Relaxed crystal structures

Cs2NiAlO4 (I-4), relaxed in r2SCAN+U:
{"group": "I-4", "cell": {"a": 5.832, "c": 8.142}, "sites": [["Ni", "2a", 0, 0, 0], ["Al", "2c", 0, 0.5, 0.25], ["Cs", "2b", 0, 0, 0.5], ["Cs", "2d", 0, 0.5, 0.75], ["O", "8g", 0.0541, 0.2566, 0.1275]]}

Cs2NiO3 (P-1), relaxed in r2SCAN+U:
{"group": "P-1", "cell": {"a": 6.254, "b": 6.74, "c": 7.446, "alpha": 73.02, "beta": 70, "gamma": 63.36}, "sites": [["Cs", "2i", 0.0749, 0.2013, 0.1653], ["Cs", "2i", 0.3401, 0.5674, 0.2943], ["Ni", "2i", 0.3672, 0.0572, 0.6784], ["O", "2i", 0.2007, 0.3226, 0.7396], ["O", "2i", 0.3472, 0.8744, 0.8938], ["O", "2i", 0.3713, 0.8962, 0.5148]]}

Cs3NiAlO5 (Cmcm), relaxed in r2SCAN+U:
{"group": "Cmcm", "cell": {"a": 8.713, "b": 17.12, "c": 6.069}, "sites": [["Cs", "8g", 0.2111, 0.1527, 0.75], ["Cs", "4c", 0, 0.39, 0.75], ["Ni", "4c", 0, 0.2035, 0.25], ["Al", "4c", 0, 0.0515, 0.25], ["O", "4a", 0, 0, 0], ["O", "8g", 0.151, 0.1231, 0.25], ["O", "8f", 0, 0.257, 0.009]]}

Rb2NiO3 (P-1), relaxed in r2SCAN+U:
{"group": "P-1", "cell": {"a": 6.031, "b": 6.361, "c": 7.14, "alpha": 73.33, "beta": 68.66, "gamma": 65.2}, "sites": [["Rb", "2i", 0.0724, 0.197, 0.1716], ["Rb", "2i", 0.3374, 0.5649, 0.3056], ["Ni", "2i", 0.3627, 0.0583, 0.6906], ["O", "2i", 0.1666, 0.3439, 0.7257], ["O", "2i", 0.3901, 0.841, 0.9014], ["O", "2i", 0.3168, 0.9455, 0.4929]]}

Cs2NiO3 (C2/m), relaxed in r2SCAN+U:
{"group": "C2/m", "cell": {"a": 11.356, "b": 6.227, "c": 8.29, "beta": 112.1}, "sites": [["Ni", "4i", 0.0021, 0, 0.1679], ["Cs", "4i", 0.1683, 0.5, 0.079], ["Cs", "4i", 0.1658, 0.5, 0.5898], ["O", "8j", 0.0045, 0.2443, 0.2675], ["O", "4i", 0.1254, 0, 0.0617]]}

Cs2NiO3 (C2/m), relaxed in r2SCAN+U:
{"group": "C2/m", "cell": {"a": 12.117, "b": 6.266, "c": 8.549, "beta": 126.05}, "sites": [["Ni", "4i", 0.1201, 0, 0.1839], ["Cs", "4i", 0.3094, 0.5, 0.1924], ["Cs", "4i", 0.0655, 0.5, 0.3329], ["O", "4i", 0.2779, 0, 0.2227], ["O", "4i", 0.1165, 0, 0.3839], ["O", "4g", 0, 0.2084, 0]]}
